Relaxed structures: amorphous SiO2/HfO2 with an oxide layer of 50% B and 50% Na

Each slab has the added oxide between SiO2 below and HfO2 above. Learned potentials melted, quenched and relaxed it. DFT then relaxed only its middle, for up to 12 steps.

A slab (B4Hf24Na4O104Si24), relaxed in r2SCAN:
160
Lattice="10.5 0 0 0 10.5 0 0 0 28" pbc="T T F"
O 6.786 10.088 5.092
O 1.712 0.873 5.22
O 9.535 0.22 5.297
O 4.285 0.281 5.285
O 4.627 8.132 5.351
O 3.583 2.873 5.644
O 4.343 5.45 5.599
O 7.779 2.079 5.651
O 2.183 6.984 5.667
Si 5.308 9.598 5.703
Si 8.001 0.454 5.83
Si 3.167 1.306 5.853
Si 0.483 0.132 6.032
O 9.868 6.897 5.976
Si 3.774 6.914 6.063
O 8.024 4.979 6.243
O 0.832 9.074 6.305
Si 4.42 4.039 6.427
Si 0.841 7.464 6.455
Si 7.532 3.424 6.575
O 5.934 3.531 6.633
Si 8.569 6.41 6.866
O 7.524 7.674 7.108
O 5.565 9.463 7.3
O 7.997 10.326 7.359
O 0.487 0.898 7.479
O 3.092 1.121 7.458
O 3.866 6.94 7.707
O 8.294 2.97 7.927
O 3.903 4.361 7.941
Si 7.041 9.083 7.861
O 1.005 6.893 7.978
Si 1.804 0.98 8.423
O 9.058 6.115 8.376
Si 3.947 5.738 8.814
Si 9.257 3.454 9.211
O 1.728 10.009 9.167
O 0.052 4.519 9.3
Si 10.41 6.356 9.277
O 7.021 8.881 9.442
O 1.989 2.053 9.604
O 5.35 5.736 9.687
O 9.516 10.001 9.793
O 9.807 2.078 9.922
O 2.772 5.912 9.933
O 0.546 7.794 10.13
Si 0.536 9.376 10.078
O 8.092 3.997 10.223
Si 9.713 0.759 10.839
O 9.381 6.315 10.755
Si 6.323 9.082 10.848
O 5.155 10.202 10.79
Si 2.425 2.396 11.098
O 3.343 3.699 11.088
Si 5.611 6.113 11.235
Si 8.519 5.11 11.292
Si 2.921 5.219 11.394
O 5.733 7.702 11.411
O 0.59 10.451 11.453
O 3.385 1.31 11.841
O 7.006 5.536 11.924
Si 4.749 0.491 12.15
O 8.727 1.099 12.09
O 1.119 2.688 12.053
O 4.257 5.824 12.103
O 7.327 9.459 12.07
O 1.551 5.247 12.267
O 9.438 4.361 12.444
O 6.108 1.227 12.683
Si 0.512 4.059 12.732
Si 7.515 0.357 12.928
O 4.238 9.947 13.272
Na 2.031 0.307 13.455
Na 7.076 7.533 13.45
Na 6.908 4.029 13.901
O 4.741 3.907 14.14
O 0.526 3.857 14.33
B 4.349 9.2 14.443
O 7.84 0.049 14.459
B 3.846 4.604 14.639
O 5.567 8.835 14.941
O 7.941 5.766 15.003
O 3.136 8.894 14.994
O 2.903 5.307 15.143
O 8.578 8.121 15.094
Na 10.007 9.957 15.143
O 1.631 1.88 15.227
B 1.084 3.135 15.325
B 8.682 6.817 15.48
Hf 7.119 9.232 16.197
O 6.206 0.554 16.625
O 1.155 3.709 16.601
O 9.449 6.474 16.603
O 6.461 3.555 16.774
O 3.632 0.211 16.923
O 8.969 3.449 16.889
O 8.729 0.079 16.972
O 3.655 3.533 17.02
O 3.983 7.012 16.974
O 6.881 7.152 16.962
Hf 2.767 8.787 16.964
Hf 7.691 5.204 17.093
O 1.066 9.94 17.11
Hf 2.515 1.855 17.164
Hf 2.589 5.431 17.235
Hf 7.615 1.867 17.281
O 1.462 7.257 17.295
O 6.291 9.079 18.203
Hf 10.166 0.052 18.371
Hf 5.092 0.2 18.374
O 0.968 1.8 18.413
Hf 10.346 3.534 18.359
Hf 5.125 3.615 18.42
Hf 10.322 6.879 18.391
Hf 5.377 7.188 18.375
O 1.041 5.179 18.612
O 6.283 5.321 18.593
O 6.308 1.889 18.782
O 8.983 5.285 18.822
O 9.466 8.698 18.846
O 3.783 8.876 18.82
O 3.752 1.847 18.902
O 8.998 1.819 18.883
O 3.778 5.287 18.888
O 4.979 0.054 20.528
O 10.228 0.052 20.526
O 4.979 3.557 20.529
O 10.23 3.553 20.525
O 4.979 7.056 20.528
O 10.228 7.052 20.526
O 2.451 0.055 20.724
O 7.7 0.053 20.721
O 2.45 3.553 20.724
O 7.701 3.552 20.723
O 2.451 7.055 20.723
O 7.7 7.052 20.721
Hf 3.563 1.804 21.012
Hf 8.813 1.803 21.008
Hf 3.564 5.306 21.012
Hf 8.814 5.303 21.008
Hf 3.565 8.805 21.011
Hf 8.813 8.803 21.009
Hf 0.977 0.052 22.113
Hf 6.227 0.052 22.113
Hf 0.976 3.552 22.112
Hf 6.228 3.553 22.113
Hf 0.976 7.052 22.111
Hf 6.227 7.052 22.112
O 2.122 1.802 22.536
O 4.93 1.806 22.486
O 7.372 1.803 22.534
O 10.179 1.806 22.483
O 2.12 5.303 22.534
O 4.93 5.309 22.488
O 7.372 5.302 22.534
O 10.18 5.304 22.485
O 2.122 8.803 22.536
O 4.93 8.806 22.487
O 7.373 8.802 22.532
O 10.179 8.804 22.484

A slab (B4Hf24Na4O104Si24), relaxed in r2SCAN:
160
Lattice="10.5 0 0 0 10.5 0 0 0 28" pbc="T T F"
O 10.209 9.089 5.139
O 7.659 10.104 5.13
O 9.969 1.146 5.227
O 5.818 1.536 5.244
O 5.078 9.391 5.204
O 4.571 6.675 5.32
O 2.568 8.235 5.339
O 1.618 2.688 5.49
Si 6.171 0 5.705
O 4.926 4.071 5.691
O 2.42 5.132 5.731
Si 9.177 10.267 5.66
Si 4.148 8.184 5.794
O 7.561 3.459 5.879
Si 1.2 8.951 5.853
O 1.77 10.483 5.865
Si 0.911 1.338 5.996
Si 6.017 2.934 6.083
Si 4.015 5.354 6.108
Si 1.333 4.062 6.324
O 10.188 4.301 6.331
Si 8.727 3.839 6.968
O 0.701 8.116 7.157
O 6.209 0.022 7.335
O 9.097 10.41 7.3
O 4.386 8.223 7.416
O 0.667 1.459 7.595
O 5.759 2.565 7.654
O 4.184 5.686 7.717
O 1.819 3.884 7.846
O 8.077 5.046 7.829
O 8.884 2.545 7.941
Si 9.695 1.157 8.185
Si 5.887 1.155 8.445
Si 4.749 7.035 8.477
O 1.707 6.345 8.603
O 6.361 6.863 8.687
Si 0.97 7.788 8.692
O 4.294 1.112 8.974
Si 7.327 5.668 9.122
Si 1.548 4.826 9.19
Na 4.284 3.704 9.27
O 2.104 8.808 9.255
O 9.785 0.665 9.683
O 10.459 4.925 9.689
O 10.312 7.656 9.779
O 6.633 1.106 9.887
O 4.068 7.117 9.904
O 6.493 4.599 10.037
O 8.289 6.34 10.192
O 2.479 4.352 10.347
Si 3.839 0.567 10.43
Si 9.861 6.239 10.446
Si 3.174 8.371 10.407
O 4.303 9.536 10.554
O 2.263 0.625 10.765
Si 9.557 1.015 11.232
O 8.364 2.035 11.385
Si 6.804 1.563 11.531
O 4.516 1.441 11.613
Si 6.572 4.542 11.699
O 2.444 8.051 11.76
O 0.31 1.794 11.9
O 6.199 3.016 11.982
O 10.177 6.147 12.026
O 9.405 10.084 12.002
Si 1.595 0.875 12.221
O 5.426 5.491 12.335
Na 1.517 4.29 12.436
O 7.976 4.872 12.357
O 6.747 0.588 12.798
O 3.788 3.804 12.764
B 4.202 5.108 12.837
Si 4.043 2.242 13.01
O 1.08 10.023 12.973
B 10.204 9.753 13.09
O 2.53 1.68 13.216
Si 9.236 5.443 13.2
O 3.34 5.964 13.387
Na 7.476 9.007 13.546
Hf 2.664 7.772 13.694
O 10.117 4.249 13.859
O 9.695 9.322 14.234
O 4.86 1.929 14.312
O 8.778 6.447 14.35
O 1.047 7.223 14.525
O 4.293 8.453 14.54
O 8.754 1.227 14.874
Hf 6.677 1.385 14.879
O 7.326 3.438 15.217
Hf 9.472 3.06 15.397
O 6.581 9.924 15.605
O 1.725 10.254 15.845
Hf 10.225 0.012 15.899
Hf 10.182 6.838 15.858
O 0.298 1.919 16.264
Hf 5.036 8.215 16.329
O 5.543 5.957 16.488
O 10.322 8.565 16.772
O 6.311 1.65 16.912
Hf 7.21 4.629 16.911
O 0.822 5.673 16.867
O 9.055 3.963 17.07
O 8.2 6.478 17.06
O 3.564 7.024 17.106
B 4.322 5.845 17.151
O 4.377 9.695 17.399
Hf 2.689 0.252 17.457
O 8.991 0.027 17.633
Hf 7.025 10.334 17.606
O 6.703 8.244 17.672
O 3.549 1.938 17.853
O 3.814 4.828 17.855
B 7.869 7.506 17.91
Hf 1.988 5.718 18.44
Na 10.384 2.645 18.538
O 6.469 3.955 18.614
Hf 5.264 2.346 18.652
O 1.206 0.093 18.78
Hf 10.364 8.996 18.792
O 8.649 7.919 18.916
O 1.235 7.593 19.109
O 6.307 0.705 19.21
O 1.372 4.133 19.214
O 10.398 2.348 20.805
O 5.149 2.35 20.809
O 5.152 5.849 20.808
O 10.403 5.851 20.808
O 5.152 9.352 20.809
O 10.401 9.353 20.808
O 7.678 2.349 21.005
O 2.427 2.35 21.007
O 2.431 5.848 21.006
O 7.68 5.85 21.003
O 7.678 9.35 21.012
O 2.43 9.35 21.006
Hf 1.316 0.599 21.291
Hf 6.566 0.6 21.294
Hf 1.317 4.1 21.292
Hf 6.566 4.099 21.291
Hf 1.318 7.599 21.291
Hf 6.567 7.599 21.293
Hf 3.902 2.349 22.396
Hf 9.153 2.348 22.392
Hf 3.904 5.848 22.395
Hf 9.153 5.848 22.393
Hf 3.904 9.35 22.395
Hf 9.156 9.348 22.396
O 2.758 0.6 22.818
O 5.2 0.601 22.767
O 8.01 0.601 22.82
O 10.451 0.6 22.765
O 2.757 4.1 22.82
O 5.199 4.098 22.765
O 8.008 4.099 22.816
O 10.449 4.099 22.763
O 2.76 7.6 22.817
O 5.2 7.598 22.766
O 8.009 7.597 22.819
O 10.451 7.601 22.764

A slab (B4Hf24Na4O104Si24), relaxed in r2SCAN:
160
Lattice="10.5 0 0 0 10.5 0 0 0 29" pbc="T T F"
O 7.376 3.233 5.302
O 6.539 0.26 5.71
Si 7.037 1.801 6.087
O 9.09 5.178 6.202
Si 7.638 4.477 6.343
O 6.461 5.6 6.256
O 8.537 1.467 6.615
O 4.227 7.091 6.716
O 10.352 9.984 6.672
O 5.668 2.308 6.827
O 6.605 8.215 6.775
O 0.634 2.072 6.895
O 10.481 7.232 6.93
Si 6.073 9.755 6.927
Si 5.798 6.813 7.085
O 4.453 9.65 7.064
Si 9.944 0.983 7.202
O 2.06 8.692 7.197
O 3.15 3.108 7.292
O 0.946 4.693 7.304
Si 10.15 5.696 7.328
Si 0.469 8.68 7.448
Si 3.575 8.362 7.534
Si 1.544 3.213 7.633
O 7.687 3.846 7.841
Si 4.573 2.698 7.953
O 6.627 10.364 8.343
O 5.784 6.479 8.693
O 9.738 0.863 8.802
O 9.519 5.755 8.821
O 4.537 1.378 8.909
O 5.279 3.87 8.868
O 0.088 8.867 9.03
O 3.736 7.984 9.123
O 1.504 2.949 9.221
Si 6.876 3.673 9.226
Si 5.978 0.838 9.474
O 6.977 2.118 9.646
Si 4.484 6.688 9.72
Si 10.438 10.306 9.806
O 3.519 5.37 9.865
O 1.327 0.555 10.324
O 7.645 4.574 10.307
Si 9.023 5.451 10.328
Si 1.503 2.177 10.632
O 9.334 9.934 10.898
O 5.993 0.172 10.966
Si 3.502 4.463 11.246
O 10.208 4.792 11.211
O 8.583 6.762 11.184
O 2.791 2.995 11.279
O 4.688 7.186 11.273
O 5.047 4.196 11.622
O 0.323 2.392 11.715
O 2.914 5.539 12.332
Si 6.362 0.695 12.53
Si 10.366 3.753 12.486
Si 3.561 7.03 12.501
O 2.402 8.2 12.512
Si 9.095 9.932 12.478
O 6.044 2.279 12.561
B 5.832 3.599 12.557
Si 8.993 7.049 12.725
O 8.016 0.574 12.787
Na 6.08 8.357 12.769
O 0.08 7.198 12.885
O 8.859 3.527 13.049
O 8.364 8.535 13.013
O 0.128 9.834 13.061
Si 1.007 8.456 13.319
O 6.385 4.402 13.527
O 5.582 10.376 13.612
O 0.845 4.202 13.666
O 8.414 5.99 13.797
O 4.466 7.174 13.799
Si 7.941 4.435 14.015
O 1.119 8.44 14.909
O 7.881 3.78 15.486
Na 4.554 0.213 15.723
Hf 1.134 4.461 15.683
Hf 4.415 7.132 15.818
Na 5.571 3.701 15.879
O 3.12 5.605 15.937
O 3.243 8.819 15.883
O 10.132 3.206 16.03
B 1.897 8.759 16.029
O 6.207 6.405 16.112
Na 9.517 8.617 16.134
B 8.816 3.1 16.328
O 0.23 5.971 16.311
O 1.192 8.951 17.159
O 8.314 2.274 17.307
O 5.44 1.984 17.393
O 5.562 9.713 17.482
O 1.865 3.892 17.576
O 8.558 7.201 17.695
O 8.454 9.935 17.673
O 5.087 4.632 17.865
O 8.539 4.764 17.853
Hf 6.905 0.694 17.983
Hf 6.841 5.929 17.988
O 4.343 7.193 17.957
Hf 3.188 5.483 18.092
Hf 10.189 6.058 18.283
O 1.363 0.824 18.545
O 1.744 6.759 18.615
B 0.172 0.784 19.147
Hf 5.081 8.741 19.124
Hf 5.154 3.045 19.191
Hf 8.408 8.625 19.176
Hf 1.433 8.733 19.159
Hf 8.523 3.315 19.28
O 6.672 7.41 19.321
Hf 1.77 2.789 19.35
O 3.504 1.979 19.49
O 6.923 2.019 19.54
O 10.139 1.994 19.495
O 10.169 7.627 19.543
O 6.825 4.578 19.718
O 10.289 4.584 19.705
O 3.251 9.409 19.68
O 6.758 9.937 19.732
O 10.25 10.066 19.687
O 3.219 4.484 19.781
O 1.526 3.4 21.395
O 5.021 3.401 21.393
O 8.523 3.405 21.389
O 1.521 8.651 21.391
O 5.029 8.652 21.39
O 8.52 8.653 21.392
O 1.522 0.676 21.591
O 5.026 0.676 21.585
O 8.524 0.681 21.576
O 1.526 5.926 21.587
O 5.024 5.928 21.583
O 8.523 5.928 21.584
Hf 3.274 4.811 21.879
Hf 6.772 4.813 21.874
Hf 10.273 4.814 21.874
Hf 3.273 10.063 21.874
Hf 6.776 10.061 21.874
Hf 10.271 10.063 21.875
Hf 1.523 2.149 22.979
Hf 5.025 2.146 22.976
Hf 8.523 2.147 22.971
Hf 1.524 7.397 22.975
Hf 5.025 7.397 22.974
Hf 8.522 7.398 22.976
O 6.772 3.438 23.345
O 10.272 3.441 23.346
O 3.274 8.69 23.343
O 6.773 8.689 23.35
O 10.268 8.69 23.347
O 3.275 0.998 23.402
O 6.778 0.996 23.399
O 10.269 0.999 23.402
O 3.273 3.439 23.353
O 3.275 6.249 23.402
O 6.772 6.247 23.401
O 10.273 6.249 23.4

A slab (B4Hf24Na4O104Si24), relaxed in r2SCAN:
160
Lattice="10.5 0 0 0 10.5 0 0 0 28" pbc="T T F"
O 6.931 1.698 5.016
O 6.355 4.455 5.245
O 7.755 9.486 5.24
O 8.863 3.273 5.365
O 6.727 7.056 5.515
O 9.401 7.14 5.603
Si 7.271 3.165 5.66
Si 6.895 0.259 5.817
O 5.298 10.439 5.82
O 0.881 2.665 5.853
O 4.234 6.1 5.93
Si 8.002 7.991 5.902
Si 5.842 5.8 6.061
O 1.516 6.285 6.069
O 3.029 1.208 6.438
Si 10.006 3.238 6.502
O 3.01 3.944 6.46
Si 10.464 6.344 6.609
Si 2.876 5.554 6.654
Si 2.219 2.569 6.772
O 10.113 4.796 6.948
Si 4.367 0.51 7.023
O 7.133 3.147 7.273
O 7.339 0.576 7.376
O 8.03 8.326 7.486
O 6.109 5.636 7.648
O 9.803 2.257 7.821
O 5.075 1.674 7.926
O 10.271 7.116 8.033
O 4.183 9.731 7.985
Si 6.678 1.872 8.143
O 2.779 5.827 8.253
O 1.797 2.549 8.352
Si 8.895 7.682 8.691
O 5.932 7.942 8.885
Si 0.324 2.627 9.043
Si 6.349 6.357 9.075
O 7.979 6.452 9.247
Si 4.707 8.88 9.271
O 0.355 4.145 9.639
O 7.246 1.897 9.658
Si 2.521 6.683 9.662
O 3.568 7.889 9.782
O 1.181 7.46 10.004
O 9.361 8.501 9.981
O 10.036 1.755 10.186
O 5.705 5.639 10.307
Na 4.307 3.954 10.511
O 5.163 9.828 10.548
Si 8.517 2.229 10.63
O 8.527 3.855 10.787
Si 10.003 4.55 10.95
O 2.634 5.665 10.972
Si 10.408 7.708 10.99
O 3.273 2.179 11.236
O 9.837 6.12 11.191
Na 7.481 6.039 11.696
O 7.61 9.484 11.807
Si 5.971 9.627 11.928
O 8.315 1.602 12.094
B 2.888 1.446 12.166
O 0.152 3.773 12.248
O 0.111 8.379 12.36
Si 2.671 5.868 12.585
O 5.433 8.336 12.741
Si 7.804 0.273 12.823
O 3.979 4.943 12.945
O 6.142 0.394 12.991
O 2.486 0.727 13.129
O 3.09 7.362 13.105
O 6.607 4.8 13.523
O 1.328 5.601 13.454
Na 1.584 9.233 13.539
Si 0.086 4.541 13.683
O 8.992 5.048 13.721
Si 4.417 7.863 13.875
O 8.754 0.044 14.094
B 7.828 4.415 14.133
Si 5.091 4.938 14.113
Na 1.292 1.593 14.731
O 5.133 6.553 14.672
O 0.433 3.696 15.002
O 4.007 8.883 15.028
O 7.771 3.48 15.079
O 4.504 4.002 15.253
B 9.322 10.321 15.305
O 7.212 7.773 15.502
O 0.142 9.988 15.488
B 6.278 6.845 15.893
O 6.516 5.558 16.474
O 8.548 10.461 16.451
O 2.158 2.373 16.862
O 2.252 4.909 16.935
O 9.316 5.118 16.871
O 2.143 7.625 16.879
O 9.305 2.525 17.04
Hf 7.654 3.812 17.03
O 5.501 7.506 16.977
Hf 3.904 8.81 17.023
Hf 3.841 3.59 17.054
Hf 0.445 3.871 17.075
O 5.799 2.746 17.165
O 9.3 8.021 17.23
Hf 7.364 8.937 17.204
Hf 0.617 8.941 17.251
O 2.492 10.139 17.431
O 5.435 10.126 17.379
Hf 9.135 1.145 18.461
Hf 2.024 1.235 18.514
Hf 5.888 1.256 18.5
O 4.183 5.051 18.479
Hf 5.851 6.199 18.544
Hf 2.266 6.293 18.451
Hf 9.275 6.372 18.464
O 0.288 10.482 18.508
O 0.5 5.233 18.695
O 7.53 10.459 18.715
O 7.543 5.135 18.755
O 3.926 2.128 18.852
O 0.492 2.525 18.938
O 7.542 2.485 18.949
O 3.92 7.721 18.916
O 7.379 7.709 18.887
O 0.61 7.718 18.972
O 2.238 1.301 20.607
O 5.741 1.302 20.606
O 9.236 1.295 20.604
O 2.233 6.55 20.604
O 9.242 6.545 20.602
O 5.739 6.552 20.602
O 2.239 3.826 20.795
O 5.738 3.828 20.793
O 9.238 3.821 20.798
O 2.239 9.076 20.796
O 5.738 9.078 20.793
O 9.24 9.072 20.795
Hf 0.489 2.707 21.087
Hf 3.988 2.711 21.087
Hf 7.487 2.708 21.088
Hf 0.488 7.956 21.088
Hf 3.987 7.962 21.085
Hf 7.487 7.959 21.083
Hf 2.239 0.043 22.188
Hf 5.739 0.044 22.187
Hf 9.238 0.041 22.187
Hf 2.238 5.294 22.186
Hf 5.739 5.295 22.183
Hf 9.239 5.293 22.187
O 0.486 1.333 22.558
O 3.989 1.335 22.558
O 7.489 1.335 22.562
O 0.49 4.142 22.613
O 3.989 4.145 22.613
O 7.485 4.145 22.613
O 0.486 6.583 22.563
O 3.987 6.586 22.554
O 7.488 6.586 22.554
O 0.489 9.392 22.614
O 3.99 9.394 22.614
O 7.487 9.393 22.61

A slab (B4Hf24Na4O104Si24), relaxed in r2SCAN:
160
Lattice="10.5 0 0 0 10.5 0 0 0 29" pbc="T T F"
O 0.493 5.216 5.439
O 2.573 7.153 5.626
O 10.473 7.84 5.881
O 10.097 2.412 6.042
Si 1.056 6.641 6.064
O 5.292 7.533 6.146
O 3.752 9.564 6.178
O 7.954 8.522 6.292
Si 0.107 3.94 6.431
O 7.368 5.939 6.506
Si 3.743 7.962 6.479
O 5.491 1.182 6.645
Si 6.806 7.455 6.762
Si 9.496 8.738 6.834
O 10.063 10.273 6.769
O 2.925 1.389 6.917
Si 4.159 0.345 7.071
O 1.523 3.655 7.135
O 8.011 1.134 7.178
Si 9.605 1.288 7.15
O 6.892 3.44 7.299
O 9.396 4.462 7.368
Si 7.82 4.749 7.532
Si 6.64 1.864 7.576
O 1.114 6.364 7.656
Si 2.595 2.684 7.808
O 3.295 7.754 8.043
O 3.906 3.559 8.127
O 6.683 7.696 8.374
O 9.544 8.254 8.395
O 10.08 1.79 8.644
O 5.128 5.672 8.595
O 4.412 10.347 8.607
Si 2.109 6.927 8.788
O 7.615 5.301 9.05
O 6.284 1.548 9.141
O 2.072 2.208 9.244
Si 4.027 4.717 9.248
O 0.931 10.213 9.249
Si 6.416 6.373 9.258
Si 0.128 8.841 9.544
O 2.714 5.644 9.552
Si 0.724 1.295 9.653
Si 5.365 0.411 9.852
O 1.312 7.765 9.863
O 6.411 9.774 10.361
O 4.46 4.148 10.664
O 6.165 6.667 10.791
O 10.009 8.923 11.01
O 10.455 1.319 11.075
O 4.577 0.98 11.17
Si 7.11 9.275 11.738
B 9.453 7.91 11.77
O 8.11 7.971 11.775
Na 2.071 6.704 11.895
Si 3.904 4.467 12.178
O 8.106 10.496 12.206
Si 9.548 0.824 12.366
Si 5.839 6.91 12.36
O 10.209 6.949 12.386
O 2.38 4.575 12.478
O 5.84 8.562 12.529
O 4.507 5.991 12.577
Si 4.095 1.531 12.66
O 2.478 1.356 12.785
O 4.546 3.109 12.897
O 9.039 2.129 13.134
O 0.157 0.029 13.275
O 6.898 6.402 13.435
Na 6.732 2.163 13.816
O 4.825 0.821 13.918
Si 1.414 0.857 13.952
Si 0.006 6.538 13.977
O 7.79 4.112 14.118
O 1.566 7.074 14.158
O 10.346 5.02 14.432
Na 2.381 3.782 14.623
O 0.751 2.125 14.723
Si 7.053 5.395 14.681
Hf 9.447 3.164 14.778
O 9.608 7.643 14.768
O 2.234 10.357 14.923
B 2.498 6.717 15.132
O 3.591 7.52 15.258
B 8.46 7.532 15.537
O 5.789 5.131 15.585
Hf 3.99 0.425 15.793
O 7.998 6.228 15.786
O 2.257 5.673 15.942
O 8.157 2.259 16.026
O 7.839 8.605 15.995
Na 0.504 9.141 16.049
O 5.08 9.136 16.031
B 4.585 7.87 16.132
O 3.124 2.194 16.173
O 5.196 7.197 17.16
O 5.741 0.671 17.298
O 0.31 0.494 17.371
O 0.415 3.65 17.395
O 0.164 7.226 17.449
O 5.433 3.65 17.52
O 3.078 0.036 17.65
Hf 1.775 1.805 17.621
Hf 6.962 2.324 17.632
Hf 1.22 5.506 17.645
Hf 6.425 5.537 17.573
Hf 6.615 8.838 17.657
O 7.987 4.239 18.016
O 7.582 7.093 18.356
O 8.387 9.43 18.528
O 2.746 5.076 18.72
O 8.417 1.863 18.938
Hf 9.762 0.273 19.03
Hf 9.482 7.542 19.007
Hf 4.48 0.492 19.055
O 3.102 2.146 19.096
Hf 9.58 3.604 19.058
Hf 4.251 3.876 19.136
O 10.406 5.532 19.388
O 5.585 9.312 19.359
O 0.423 2.057 19.506
O 5.674 2.088 19.54
O 5.623 5.369 19.452
O 0.245 9.053 19.572
O 4.378 0.316 21.171
O 9.629 0.313 21.167
O 4.378 3.82 21.174
O 9.63 3.814 21.163
O 4.378 7.316 21.174
O 9.627 7.314 21.164
O 1.658 0.313 21.371
O 6.908 0.312 21.358
O 1.66 3.811 21.367
O 6.909 3.812 21.359
O 1.659 7.314 21.369
O 6.905 7.31 21.365
Hf 5.793 2.062 21.649
Hf 0.546 5.562 21.649
Hf 0.546 2.062 21.653
Hf 5.791 5.56 21.657
Hf 0.545 9.062 21.652
Hf 5.793 9.062 21.651
Hf 8.379 0.31 22.749
Hf 8.381 3.81 22.748
Hf 3.132 0.312 22.759
Hf 3.131 3.812 22.76
Hf 3.131 7.313 22.761
Hf 8.382 7.309 22.75
O 4.428 2.066 23.125
O 9.677 2.065 23.123
O 4.428 5.563 23.135
O 9.677 5.56 23.12
O 4.43 9.065 23.13
O 9.678 9.059 23.123
O 1.986 2.063 23.184
O 7.235 2.06 23.172
O 1.985 5.563 23.18
O 7.236 5.558 23.178
O 1.987 9.063 23.184
O 7.237 9.063 23.173

A slab (B4Hf24Na4O104Si24), relaxed in r2SCAN:
160
Lattice="10.5 0 0 0 10.5 0 0 0 28" pbc="T T F"
O 1.396 0.926 5.166
O 4.021 1.155 5.208
O 2.792 8.955 5.213
O 6.609 2.054 5.361
O 0.823 3.657 5.471
Si 2.76 0.124 5.626
O 9.337 1.757 5.613
O 4.731 3.863 5.736
O 4.261 6.503 5.663
Si 0.438 2.083 5.856
Si 5.057 2.26 5.894
Si 2.963 7.455 6.043
O 1.676 6.366 6.06
O 9.622 5.495 6.272
Si 7.914 2.068 6.366
Si 0.707 5.04 6.41
Si 5.08 5.308 6.461
O 6.716 5.609 6.474
Si 8.201 5.135 7.043
O 8.079 3.522 7.07
O 2.84 0.066 7.245
O 0.707 1.94 7.438
O 5.08 1.998 7.507
O 3.342 8.028 7.52
O 7.493 1.018 7.557
O 5.368 9.921 7.82
O 1.086 4.467 7.922
O 4.499 5.243 7.99
Si 3.788 9.513 8.014
Si 6.01 0.874 8.236
O 8.447 5.785 8.5
Si 0.792 3.009 8.641
O 9.827 2.841 9.365
Si 5.154 5.43 9.486
O 6.325 6.548 9.629
O 3.547 9.433 9.618
O 1.806 2.498 9.743
O 8.391 8.255 9.744
O 5.879 1.278 9.774
Si 7.941 6.683 9.754
O 8.686 0.378 10.035
O 5.728 3.993 9.986
Na 1.849 7.389 10.027
Si 9.06 1.917 10.449
O 3.95 6.004 10.37
Si 6.147 2.603 10.685
Si 8.933 9.433 10.766
O 7.735 2.734 10.866
O 8.589 6.036 11.08
O -0.001 9.306 11.116
O 3.052 0.902 11.238
Si 2.465 2.382 11.208
O 3.504 3.587 11.223
O 1.522 5.482 11.182
Si 3.635 9.905 11.181
Si 3.017 5.146 11.428
O 9.886 1.757 11.811
O 5.133 10.071 11.814
O 2.67 8.883 11.982
O 5.531 2.208 12.153
O 8.075 9.331 12.172
O 1.685 2.525 12.647
Si 9.182 6.249 12.576
O 10.403 7.242 12.785
Si 5.379 0.756 12.939
O 3.76 5.43 12.854
Hf 0.918 8.95 12.907
Si 0.299 1.792 13.111
O 9.506 4.735 13.089
O 7.942 6.977 13.415
O 0.612 0.316 13.65
Si 7.769 8.628 13.61
O 4.155 0.527 14.021
O 6.553 0.849 14.064
B 9.498 3.973 14.21
O 10.13 2.741 14.268
O 6.318 8.824 14.279
Na 6.722 3.106 14.383
Si 3.69 5.469 14.422
O 4.061 7.052 14.74
O 8.905 9.087 14.724
Na 3.109 2.391 14.789
O 1.477 8.228 14.801
O 2.272 4.963 15.028
Na 6.433 6.589 14.985
O 4.905 4.62 15.141
O 8.735 4.357 15.272
Hf 5.383 10.29 15.517
B 0.909 8.009 15.938
B 3.866 7.509 15.988
O 4.128 8.736 16.471
O 0.638 6.816 16.627
Hf 8.514 9.382 16.646
O 4.541 1.263 16.662
O 7.064 8.133 16.725
O 7.125 0.305 16.808
O 6.758 3.13 16.818
O 0.408 9.099 16.768
O 3.492 6.504 16.944
Hf 1.76 4.911 16.964
O 6.915 5.603 17.025
O 3.26 3.617 17.161
O 0.094 3.76 17.206
Hf 8.466 4.236 17.249
Hf 5.19 4.431 17.236
B 0.589 10.356 17.342
O 9.85 0.381 17.685
O 1.637 0.64 17.681
Hf 6.646 1.659 18.275
Hf 3.577 1.826 18.368
Hf 7.078 7.084 18.422
Hf 0.152 2.183 18.505
O 8.917 8.284 18.472
O 8.583 2.602 18.563
Hf 0.285 7.389 18.631
Hf 3.757 7.553 18.701
O 5.184 3.021 18.76
O 8.804 5.588 18.814
O 1.639 5.743 18.843
O 5.145 5.714 18.862
O 1.883 8.47 18.929
O 5.165 0.457 18.998
O 5.496 8.258 18.951
O 1.868 2.748 19.126
O 0.015 1.415 20.538
O 3.525 1.415 20.54
O 7.014 1.415 20.541
O 0.019 6.666 20.538
O 3.523 6.664 20.539
O 7.017 6.665 20.539
O 0.019 4.135 20.727
O 3.521 4.134 20.729
O 7.023 4.135 20.731
O 0.015 9.386 20.741
O 3.518 9.385 20.738
O 7.013 9.384 20.74
Hf 5.266 0.002 21.027
Hf 1.77 5.249 21.016
Hf 8.77 5.25 21.017
Hf 5.271 5.252 21.016
Hf 1.766 10.497 21.022
Hf 8.763 10.498 21.024
Hf 0.017 2.662 22.121
Hf 3.519 2.663 22.123
Hf 7.019 2.664 22.125
Hf 0.015 7.909 22.128
Hf 3.517 7.91 22.127
Hf 7.013 7.909 22.128
O 1.767 1.363 22.494
O 5.267 1.367 22.504
O 8.764 1.364 22.497
O 1.768 3.805 22.541
O 5.269 3.809 22.542
O 8.771 3.807 22.547
O 1.766 6.61 22.494
O 5.268 6.612 22.498
O 8.767 6.612 22.496
O 1.766 9.053 22.55
O 5.264 9.056 22.556
O 8.763 9.053 22.552
